Relaxed surfaces of CsSb2Ir8Ti2 (P4/mmm)

Miller indices refer to the conventional cell with roughly a = 3.9 Å, c = 16.4 Å. A slab's termination, or an adsorbate's site, needn't be the most stable one. Unless it was free, the lattice is the bulk crystal's, which may come from another functional.

A (001) slab (2 Cs, 16 Ir, 4 Sb and 4 Ti atoms), relaxed in r2SCAN:
26
Lattice="5.5148 0 0 0 5.5148 0 0 0 32.955" pbc="T T F"
Cs 0 0 8.492
Sb 2.757 0 10.886
Sb 0 2.757 10.886
Ir 1.377 1.377 12.719
Ir 4.137 1.377 12.719
Ir 1.377 4.137 12.719
Ir 4.137 4.137 12.719
Ti 0 0 14.478
Ti 2.757 2.757 14.476
Ir 2.757 0 14.598
Ir 0 2.757 14.598
Ir 1.379 1.379 16.478
Ir 4.136 1.379 16.478
Ir 1.379 4.136 16.478
Ir 4.136 4.136 16.478
Ir 2.757 0 18.357
Ir 0 2.757 18.357
Ti 0 0 18.479
Ti 2.757 2.757 18.477
Ir 1.38 1.38 20.236
Ir 4.135 1.38 20.236
Ir 1.38 4.135 20.236
Ir 4.135 4.135 20.236
Sb 2.757 0 22.069
Sb 0 2.757 22.069
Cs 2.757 2.757 24.463

A (211) slab (6 Cs, 48 Ir, 12 Sb and 12 Ti atoms), relaxed in r2SCAN with the first 30 atoms held:
78
Lattice="8.7197 0 0 -3.4879 16.6665 0 0 0 26.8966" pbc="T T F"
Ir 5.232 5.144 11.578
Ir -0.872 12.708 11.659
Sb 0.872 3.325 11.769
Ti 3.488 10.963 11.842
Ir -0.872 8.972 12.052
Ti 3.488 6.981 12.261
Sb -2.616 14.619 12.334
Ir -0.872 5.236 12.445
Ir 1.744 12.799 12.526
Ir 6.104 10.931 12.722
Cs 3.488 0.73 12.919
Ir 1.744 9.063 12.919
Ir 6.104 7.195 13.116
Ir 1.744 5.327 13.312
Ir 4.36 12.891 13.393
Sb 6.104 3.508 13.504
Ti 0 11.145 13.577
Ir 4.36 9.154 13.786
Ti 0 7.163 13.996
Sb 2.616 14.801 14.069
Ir 4.36 5.418 14.179
Ir -1.744 12.982 14.26
Ir 2.616 11.113 14.457
Cs 0 0.912 14.653
Ir -1.744 9.246 14.653
Ir 2.616 7.378 14.85
Ir 6.976 5.509 15.046
Ir 0.872 13.073 15.127
Sb 2.616 3.69 15.238
Ti 5.232 11.328 15.311
Ir -1.85 10.858 7.896
Sb 4.855 12.632 8.07
Cs -1.802 15.593 8.442
Ir 6.756 5.989 8.477
Ti 1.772 10.47 8.611
Ir 6.33 8.5 8.661
Sb 4.701 4.378 9.026
Ti 1.741 6.711 9.047
Ir -0.011 12.154 8.964
Ir 4.449 10.322 9.17
Ir 0.014 8.695 9.455
Ir 4.413 6.941 9.59
Ir -0.038 5.113 9.785
Ir 2.697 12.41 9.874
Cs 6.745 1.413 10.242
Ir 2.639 8.768 10.322
Ti -1.752 10.78 10.313
Sb 0.951 14.288 10.396
Ir 2.64 5.065 10.699
Ti 6.991 6.853 10.735
Ir 5.187 12.601 10.773
Ir 0.891 10.749 10.999
Ir 5.197 8.882 11.233
Ir 0.883 7.005 11.398
Ir 0.859 9.332 15.458
Ti 5.259 7.383 15.675
Ir 0.89 5.564 15.962
Sb -0.976 14.886 15.964
Ir -0.828 11.287 16.094
Ir 3.528 13.131 16.054
Ir 3.344 9.414 16.246
Ir -0.809 7.546 16.479
Ir 3.553 5.755 16.822
Ti 1.74 11.476 16.924
Ir -2.625 13.062 16.977
Sb 7.676 3.995 17.1
Ti 1.746 7.522 17.345
Ir 6.41 9.516 17.251
Cs 2.048 16.411 17.558
Ir 6.088 6.038 17.708
Ir -0.045 13.111 17.706
Ir 4.448 11.021 17.82
Ir 0.123 9.592 17.98
Ir 4.448 8.199 18.118
Ir -0.076 6.102 18.452
Sb 4.042 13.436 18.644
Cs 1.935 3.052 19.061
Sb 4.043 6.025 19.432

A (113) slab (5 Cs, 40 Ir, 10 Sb and 10 Ti atoms), relaxed in r2SCAN with the first 23 atoms held:
65
Lattice="5.5148 0 0 2.7574 18.5246 0 0 0 28.7706" pbc="T T F"
Ti 5.515 3.161 12.258
Ir 2.757 3.272 12.313
Ir 1.379 0.976 12.708
Ir 4.136 0.976 12.708
Sb 2.757 17.248 13.124
Sb 5.515 11.182 13.179
Ir 1.379 8.93 13.596
Ir 4.136 8.93 13.596
Ir 2.757 6.633 13.99
Ti 5.515 6.744 14.046
Ir 1.379 4.337 14.385
Ir 4.136 4.337 14.385
Cs 2.757 13.599 14.385
Ti 2.757 1.93 14.725
Ir 5.515 2.041 14.78
Ir 4.136 18.269 15.175
Ir 6.893 18.269 15.175
Sb 2.757 9.951 15.646
Sb 5.515 16.016 15.592
Ir 1.379 7.698 16.063
Ir 4.136 7.698 16.063
Ir 5.515 5.402 16.458
Ti 2.757 5.513 16.513
Sb 5.515 2.795 8.037
Cs 2.757 17.599 8.236
Ir 4.261 11.174 8.652
Ir 6.769 11.174 8.652
Ir 2.757 9.036 9.107
Ti 5.515 9.053 9.232
Ir 1.428 6.805 9.567
Ir 4.087 6.805 9.567
Ir 5.515 4.626 9.828
Ti 2.757 4.4 9.965
Ir 1.377 2.222 10.222
Ir 4.138 2.222 10.222
Sb 2.757 12.393 10.454
Sb 5.515 18.516 10.599
Ir 4.155 10.157 11.115
Ir 6.875 10.157 11.115
Cs 5.515 14.856 11.521
Ir 5.515 7.854 11.557
Ti 2.757 7.953 11.605
Ir 1.388 5.535 11.936
Ir 4.127 5.535 11.936
Ir 1.37 3.139 16.834
Ir 4.145 3.139 16.834
Ti 5.515 0.721 17.166
Ir 2.757 0.82 17.214
Cs 5.515 12.342 17.249
Ir 4.155 17.042 17.656
Ir 6.875 17.042 17.656
Sb 5.515 8.682 18.172
Sb 2.757 14.806 18.316
Ir 1.381 6.452 18.548
Ir 4.134 6.452 18.548
Ti 5.515 4.274 18.806
Ir 2.757 4.048 18.942
Ir 1.33 1.869 19.203
Ir 4.185 1.869 19.203
Ti 5.515 18.145 19.538
Ir 2.757 18.162 19.664
Ir 4.261 16.025 20.119
Ir 6.769 16.025 20.119
Cs 2.757 9.6 20.535
Sb 2.757 5.879 20.734

A (221) slab (8 Cs, 64 Ir, 16 Sb and 16 Ti atoms), relaxed in r2SCAN with the first 39 atoms held:
104
Lattice="5.5148 0 0 2.7574 33.2645 0 0 0 27.2159" pbc="T T F"
Cs 2.757 32.807 11.625
Sb 2.757 2.235 11.849
Ir 4.136 20.69 12
Ir 6.893 20.69 12
Ti 5.515 5.807 12.146
Ir 2.757 5.93 12.156
Ir 4.136 24.434 12.312
Ir 6.893 24.434 12.312
Ir 2.757 9.674 12.468
Ti 5.515 9.797 12.478
Ir 4.136 28.178 12.623
Ir 6.893 28.178 12.623
Sb 2.757 13.369 12.775
Cs 5.515 16.061 12.999
Sb 2.757 18.753 13.223
Ir 1.379 3.944 13.374
Ir 4.136 3.944 13.374
Ti 5.515 22.325 13.52
Ir 2.757 22.448 13.53
Ir 1.379 7.688 13.686
Ir 4.136 7.688 13.686
Ir 2.757 26.191 13.841
Ti 5.515 26.315 13.852
Ir 1.379 11.431 13.997
Ir 4.136 11.431 13.997
Sb 2.757 29.887 14.149
Cs 5.515 32.579 14.373
Sb 5.515 2.006 14.597
Ir 4.136 20.462 14.748
Ir 6.893 20.462 14.748
Ti 2.757 5.578 14.894
Ir 5.515 5.702 14.904
Ir 4.136 24.206 15.06
Ir 6.893 24.206 15.06
Ir 5.515 9.445 15.215
Ti 2.757 9.568 15.226
Ir 4.136 27.949 15.371
Ir 6.893 27.949 15.371
Sb 5.515 13.14 15.523
Sb 2.757 28.856 7.523
Cs 5.515 31.347 7.641
Ir 1.455 8.148 8.375
Ir 4.059 8.148 8.375
Sb 5.515 3.775 8.463
Ir 2.757 26.451 8.475
Ir 1.492 11.712 8.552
Ir 4.023 11.712 8.552
Ti 5.515 26.667 8.574
Cs 2.757 16.363 9.125
Ir 4.026 21.033 9.344
Ir 7.004 21.033 9.344
Ir 5.515 6.219 9.398
Ti 2.757 6.161 9.559
Ir 4.131 24.643 9.645
Ir 6.898 24.643 9.645
Ir 5.515 9.888 9.745
Sb 5.515 13.501 9.794
Ir 4.096 28.403 9.823
Ir 6.934 28.403 9.823
Ti 2.757 9.932 9.87
Sb 5.515 19.079 10.3
Ir 1.407 4.169 10.622
Ir 4.108 4.169 10.622
Ir 5.515 22.679 10.732
Ti 2.757 22.61 10.916
Ir 1.379 7.899 10.986
Ir 4.136 7.899 10.986
Ir 5.515 26.45 11.07
Ti 2.757 26.518 11.092
Ir 1.38 11.675 11.243
Ir 4.135 11.675 11.243
Sb 5.515 30.082 11.298
Ir 1.372 3.71 16.122
Ir 4.143 3.71 16.122
Sb 5.515 18.552 16.083
Cs 2.757 15.944 16.306
Ti 2.757 22.116 16.29
Ir 5.515 22.204 16.291
Ir 1.369 7.438 16.455
Ir 4.146 7.438 16.455
Ti 2.757 26.027 16.457
Ir 5.515 25.953 16.629
Ir 1.394 11.217 16.759
Ir 4.12 11.217 16.759
Sb 5.515 29.549 17.078
Sb 2.757 1.841 17.529
Ti 5.515 5.411 17.479
Ir 4.102 20.239 17.532
Ir 6.927 20.239 17.532
Ir 2.757 5.491 17.557
Ti 5.515 9.287 17.727
Ir 4.124 23.991 17.735
Ir 6.905 23.991 17.735
Ir 2.757 9.122 17.821
Ir 4.028 27.594 18.033
Ir 7.002 27.594 18.033
Cs 2.757 32.198 18.267
Ir 1.266 3.624 18.784
Ir 4.248 3.624 18.784
Ti 5.515 21.97 18.789
Ir 2.757 22.151 18.903
Sb 2.757 11.386 19.066
Cs 5.515 13.78 19.435
Sb 2.757 19.677 19.763

A (214) slab (7 Cs, 56 Ir, 14 Sb and 14 Ti atoms), relaxed in r2SCAN with the first 35 atoms held:
91
Lattice="8.7197 0 0 3.4879 17.9831 0 0 0 27.2222" pbc="T T F"
Ir 8.72 12.712 11.555
Ti 6.976 14.896 11.582
Ir 5.232 16.851 11.705
Sb 7.848 6.887 12.114
Ir 6.104 8.911 12.208
Ir 4.36 10.981 12.283
Cs 5.232 4.059 12.359
Ir 2.616 13.05 12.359
Ir 9.592 15.12 12.434
Ir 7.848 17.19 12.509
Sb 2.616 1.231 12.603
Ir 8.72 9.249 13.012
Ti 6.976 11.205 13.135
Ir 5.232 13.389 13.162
Ti 3.488 15.572 13.189
Ir 10.464 17.528 13.312
Sb 4.36 7.563 13.722
Ir 2.616 9.588 13.816
Ir 9.592 11.658 13.891
Cs 1.744 4.735 13.966
Ir 7.848 13.727 13.966
Ir 6.104 15.796 14.041
Ir 4.36 17.866 14.116
Sb 7.848 1.907 14.21
Ir 5.232 9.926 14.62
Ti 3.488 11.882 14.743
Ir 10.464 14.065 14.77
Ti 8.72 16.249 14.797
Ir 3.488 0.221 14.92
Sb 9.592 8.24 15.329
Ir 7.848 10.264 15.423
Ir 6.104 12.334 15.498
Cs 6.976 5.412 15.573
Ir 4.36 14.403 15.573
Ir 11.336 16.473 15.648
Cs 9.682 13.271 6.165
Sb 6.225 9.068 7.282
Ir 1.906 7.508 8.154
Ir 7.015 11.333 8.444
Ti 8.822 9.243 8.514
Ir 3.484 15.189 8.535
Cs 8.201 4.873 8.552
Ti 5.307 13.45 8.632
Ir 4.467 7.87 8.868
Ir 2.595 9.753 9.206
Ir 9.605 11.695 9.237
Sb 4.301 17.649 9.195
Ir 7.861 13.736 9.277
Ir 6.17 15.739 9.314
Ir 6.911 7.963 9.746
Ir 3.416 12.104 9.912
Ti 5.241 10.01 9.995
Ti 10.436 14.23 10.125
Ir 8.636 16.128 10.084
Sb 2.796 6.264 10.276
Ir 9.615 8.177 10.606
Ir 7.879 10.286 10.733
Ir 6.109 12.378 10.797
Sb 6.08 0.534 10.919
Ir 4.386 14.456 10.865
Ir 11.313 16.517 10.903
Ir 3.522 8.56 11.423
Ti 10.476 10.521 11.571
Ir 6.112 0.581 15.717
Sb 4.234 2.535 16.028
Ti 8.705 12.581 16.116
Ir 10.46 10.606 16.289
Ir 6.965 14.725 16.347
Ti 5.166 16.873 16.284
Ir 8.733 0.911 16.523
Sb 6.239 9.049 17.144
Ir 4.422 10.953 17.07
Ir 2.729 12.982 17.074
Ir 7.965 17.001 17.18
Ir 9.593 14.931 17.309
Ir 2.629 0.888 17.615
Ir 7.093 11.495 17.834
Ti 5.253 13.326 17.75
Ti 10.427 17.488 17.846
Ir 3.554 15.451 17.901
Sb 0.956 2.921 17.972
Cs 3.163 6.724 17.955
Ir 5.124 1.364 18.173
Ir 9.442 12.376 18.489
Ir 6.06 15.955 18.581
Sb 2.538 10.486 18.833
Ir 7.498 13.909 18.812
Ir 4.156 17.775 18.858
Ir 7.682 1.611 19.058
Sb 5.67 2.096 20.521
Cs 5.934 11.045 21.001

A (111) slab (4 Cs, 32 Ir, 8 Sb and 8 Ti atoms), relaxed in r2SCAN with the first 18 atoms held:
52
Lattice="5.5148 0 0 2.7574 16.8028 0 0 0 27.0868" pbc="T T F"
Sb 5.515 1.307 11.797
Ir 4.136 10.75 11.97
Ir 6.893 10.75 11.97
Ti 2.757 4.843 12.385
Ir 5.515 4.965 12.405
Ir 5.515 8.67 13.022
Ti 2.757 8.793 13.042
Ir 1.379 2.886 13.457
Ir 4.136 2.886 13.457
Sb 5.515 12.328 13.63
Ir 1.379 6.591 14.073
Ir 4.136 6.591 14.073
Cs 2.757 14.993 14.073
Sb 2.757 0.855 14.517
Ir 4.136 10.297 14.69
Ir 6.893 10.297 14.69
Ti 5.515 4.39 15.105
Ir 2.757 4.513 15.125
Cs 2.757 11.421 6.088
Sb 5.515 9.254 7.322
Sb 2.757 3.117 8.541
Ir 1.412 7.54 8.773
Ir 4.102 7.54 8.773
Ir 4.241 10.932 9.185
Ir 6.789 10.932 9.185
Ir 2.757 5.468 9.667
Ti 5.515 5.457 9.809
Cs 5.515 15.871 10.304
Ir 2.757 9.088 10.413
Ti 5.515 9.104 10.451
Sb 2.757 12.638 10.564
Ir 1.355 3.338 10.735
Ir 4.159 3.338 10.735
Ir 1.375 7.001 11.405
Ir 4.14 7.001 11.405
Ir 2.757 8.237 15.748
Ti 5.515 8.315 15.69
Ir 1.387 2.433 16.175
Ir 4.128 2.433 16.175
Sb 2.757 11.796 16.507
Ir 1.362 6.116 16.796
Ir 4.153 6.116 16.796
Sb 5.515 0.466 17.434
Ir 4.202 9.757 17.418
Ir 6.827 9.757 17.418
Ti 2.757 4.027 17.666
Ir 5.515 4.085 17.761
Cs 5.515 14.172 17.978
Ti 2.757 7.806 18.239
Ir 5.515 7.739 18.324
Ir 1.488 2.146 18.831
Ir 4.027 2.146 18.831

A (212) slab (6 Cs, 48 Ir, 12 Sb and 12 Ti atoms), relaxed in r2SCAN with the first 29 atoms held:
78
Lattice="8.7197 0 0 1.7439 16.938 0 0 0 26.5397" pbc="T T F"
Ir 7.848 5.87 11.523
Ir 1.744 9.726 11.603
Ir 4.36 13.582 11.683
Ir 6.104 7.888 11.99
Ti 8.72 11.865 12.044
Sb 2.616 15.551 12.159
Ir 1.744 6.05 12.377
Cs 3.488 1.436 12.456
Ir 4.36 9.905 12.456
Ir 6.976 13.761 12.536
Sb 6.104 4.259 12.753
Ti 8.72 7.946 12.869
Ir 2.616 11.923 12.923
Ir 4.36 6.229 13.23
Ir 6.976 10.085 13.31
Ir 9.592 13.941 13.389
Ir 2.616 8.247 13.696
Ti 5.232 12.224 13.751
Sb 7.848 15.911 13.866
Ir 6.976 6.409 14.083
Cs 8.72 1.796 14.163
Ir 9.592 10.265 14.163
Ir 3.488 14.12 14.243
Sb 2.616 4.619 14.46
Ti 5.232 8.305 14.575
Ir 7.848 12.282 14.629
Ir 0.872 6.588 14.937
Ir 3.488 10.444 15.016
Ir 6.104 14.3 15.096
Cs 6.534 14.214 6.36
Ir 3.24 11.558 8.086
Sb 10.093 13.406 8.216
Sb 4.662 4.772 8.277
Ir 8.728 8.838 8.362
Ir 4.33 7.331 8.703
Ir 8.717 5.751 8.905
Ti 6.988 10.943 8.872
Ir 5.172 12.726 9.044
Ir 2.711 9.235 9.098
Ti 6.9 7.305 9.541
Ir 9.573 11.112 9.467
Cs 6.827 1.711 9.651
Ir 2.632 5.569 9.803
Ir 5.206 9.401 9.931
Ir 7.866 13.146 9.934
Sb 6.066 15.032 10.223
Ir 0.947 7.563 10.376
Ti 3.462 11.477 10.531
Ir 5.199 5.66 10.695
Sb 0.864 3.972 10.83
Ir 7.855 9.541 10.793
Ir 1.688 13.413 10.845
Ti 3.481 7.564 11.213
Ir 6.139 11.572 11.238
Ir 7.814 8.59 15.377
Ti 1.749 12.62 15.406
Sb 4.363 16.248 15.692
Ir 3.535 6.761 15.802
Ir 6.067 10.648 15.869
Ir 8.74 14.504 15.933
Ti 1.744 8.702 16.061
Sb 7.931 5.121 16.385
Ir 4.303 12.55 16.365
Ir 6.102 6.988 16.676
Ir 8.698 10.789 16.682
Ir 2.631 14.607 16.839
Cs 4.818 2.825 16.883
Ti 7.03 12.929 17.019
Ir 4.37 9.053 17.116
Ir 2.471 10.871 17.5
Ir 8.804 7.417 17.569
Ir 5.188 14.626 17.59
Ti 7.002 9.138 17.705
Ir 9.62 12.814 17.912
Sb 9.27 15.381 18.321
Sb 3.988 6.757 18.456
Ir 2.051 8.541 18.509
Cs 7.59 5.91 20.285

A (212) slab (6 Cs, 48 Ir, 12 Sb and 12 Ti atoms), relaxed in r2SCAN with the first 31 atoms held:
78
Lattice="8.7197 0 0 1.7439 16.938 0 0 0 27.3133" pbc="T T F"
Ir 4.36 13.582 11.603
Ir 6.104 7.888 11.91
Ti 8.72 11.865 11.964
Sb 2.616 15.551 12.08
Ir 1.744 6.05 12.297
Cs 3.488 1.436 12.377
Ir 4.36 9.905 12.377
Ir 6.976 13.761 12.456
Sb 6.104 4.259 12.674
Ti 8.72 7.946 12.789
Ir 2.616 11.923 12.843
Ir 4.36 6.229 13.15
Ir 6.976 10.085 13.23
Ir 9.592 13.941 13.31
Ir 2.616 8.247 13.617
Ti 5.232 12.224 13.671
Sb 7.848 15.911 13.786
Ir 6.976 6.409 14.004
Cs 8.72 1.796 14.083
Ir 9.592 10.265 14.083
Ir 3.488 14.12 14.163
Sb 2.616 4.619 14.38
Ti 5.232 8.305 14.496
Ir 7.848 12.282 14.55
Ir 0.872 6.588 14.857
Ir 3.488 10.444 14.937
Ir 6.104 14.3 15.016
Ir 7.848 8.606 15.323
Ti 1.744 12.583 15.378
Sb 4.36 16.27 15.493
Ir 3.488 6.768 15.71
Cs 6.346 14.301 6.274
Ir 3.17 11.641 8.032
Sb 9.951 13.407 8.084
Sb 4.683 4.795 8.192
Ir 4.316 7.354 8.646
Ti 6.965 11.054 8.832
Ir 2.795 9.306 9.025
Ir 5.145 12.748 8.975
Ir 9.583 11.105 9.429
Ti 6.92 7.328 9.61
Cs 7.342 0.497 9.755
Ir 2.688 5.542 9.776
Ir 5.265 9.378 9.853
Ir 7.852 13.192 9.869
Sb 6.021 15.05 10.163
Ir 0.937 7.56 10.253
Ti 3.472 11.473 10.484
Ir 5.237 5.675 10.61
Sb 0.833 4.039 10.722
Ir 7.885 9.534 10.667
Ir 1.691 13.414 10.741
Ti 3.503 7.556 11.143
Ir 6.131 11.582 11.165
Ir 7.855 5.867 11.445
Ir 1.725 9.704 11.537
Ir 6.101 10.639 15.773
Ir 8.739 14.495 15.847
Ti 1.756 8.739 15.996
Ir 4.322 12.61 16.238
Sb 7.919 5.081 16.291
Ir 6.118 6.99 16.591
Ir 8.751 10.801 16.6
Ir 2.64 14.61 16.738
Cs 4.778 2.907 16.915
Ir 4.366 8.987 16.958
Ti 6.98 12.857 17.003
Ir 8.833 7.346 17.448
Ir 2.537 10.944 17.455
Ir 5.174 14.663 17.479
Ti 7.051 9.13 17.761
Ir 9.628 12.853 17.843
Ir 5.173 11.135 18.215
Sb 9.299 15.416 18.223
Sb 3.97 6.731 18.448
Ir 2.029 8.499 18.413
Ir 5.319 8.904 19.39
Cs 7.789 6.609 20.639

A (213) slab (7 Cs, 56 Ir, 14 Sb and 14 Ti atoms), relaxed in r2SCAN with the first 34 atoms held:
91
Lattice="8.7197 0 0 -1.7439 17.3811 0 0 0 28.5496" pbc="T T F"
Ti 5.232 12.962 12.044
Ir 4.36 6.945 12.115
Ir 3.488 14.898 12.348
Ir 2.616 8.999 12.381
Ir 0.872 11.053 12.647
Ir 6.976 7.208 12.946
Ir -0.872 13.106 12.913
Ti 5.232 9.144 13.25
Ir 6.104 15.16 13.179
Cs 0 2.625 13.478
Sb 2.616 5.463 13.497
Ir 3.488 11.315 13.478
Sb 4.36 17.167 13.46
Ti 1.744 13.487 13.707
Ir 0.872 7.47 13.778
Ir -0.872 9.524 14.044
Ir 0 15.423 14.011
Ir 6.104 11.578 14.31
Ir 3.488 7.733 14.609
Ir 4.36 13.631 14.576
Ir 2.616 15.685 14.842
Ti 1.744 9.668 14.913
Sb 2.616 0.311 15.123
Cs 5.232 3.15 15.142
Ir 0 11.84 15.142
Sb 7.848 5.988 15.16
Ir 6.104 7.995 15.441
Ti 6.976 14.012 15.37
Ir 4.36 10.049 15.707
Ir 5.232 15.948 15.674
Ir 2.616 12.103 15.973
Ir 0.872 14.156 16.239
Ir 0 8.258 16.272
Ir -0.872 16.21 16.505
Sb 4.769 6.732 7.049
Cs -0.107 16.55 7.824
Cs 6.578 3.519 7.945
Sb 6.197 13.813 7.968
Ir -0.234 12.528 8.161
Ir 2.798 6.439 8.601
Ir 0.899 8.017 9.113
Ir -0.437 10.165 9.056
Ir 1.733 13.698 9.134
Ir 5.347 6.672 9.53
Sb 0.876 4.926 9.557
Ir 6.208 11.726 9.6
Ir 4.315 13.876 9.79
Sb 2.782 16.013 10.036
Ti 3.495 8.276 10.108
Ir 6.314 8.998 10.17
Ir 7.784 6.783 10.296
Ir 1.76 10.291 10.26
Ti -0.025 12.42 10.584
Ir 6.907 14.297 10.613
Ir 4.366 10.562 11.044
Ir 2.624 12.539 11.246
Ir 1.731 6.695 11.29
Cs 3.502 2.125 11.403
Ir 0.868 14.664 11.479
Sb 6.142 5.051 11.568
Ti 0.04 8.703 11.671
Sb -0.936 16.583 11.689
Ir 6.972 10.807 11.925
Ti 6.982 10.214 16.478
Ir 5.234 12.36 16.74
Sb 4.391 6.542 16.918
Ti 3.473 14.529 16.989
Sb 7.887 0.792 17.078
Ir 2.631 8.512 17.096
Ir 0.831 10.564 17.315
Ir 1.738 16.489 17.323
Ir -0.886 12.649 17.589
Ir 6.055 14.664 17.802
Ir 5.311 8.864 17.939
Ti 3.497 10.709 18.074
Ir 4.266 16.717 18.178
Cs 1.842 3.326 18.315
Ir 1.776 12.781 18.512
Ti -0.002 14.93 18.6
Sb 0.901 7.248 18.71
Ir 7.756 9.149 18.726
Ir 6.103 11.164 18.957
Ir 4.287 13.098 19.193
Ir 6.973 16.642 19.22
Ir 2.567 15.024 19.464
Ir 1.719 9.64 19.578
Ti -0.1 11.331 19.644
Sb 3.923 0.202 19.697
Ir 6.887 13.524 20.004
Ti 5.071 15.351 20.107
Cs 4.269 11.029 22.054
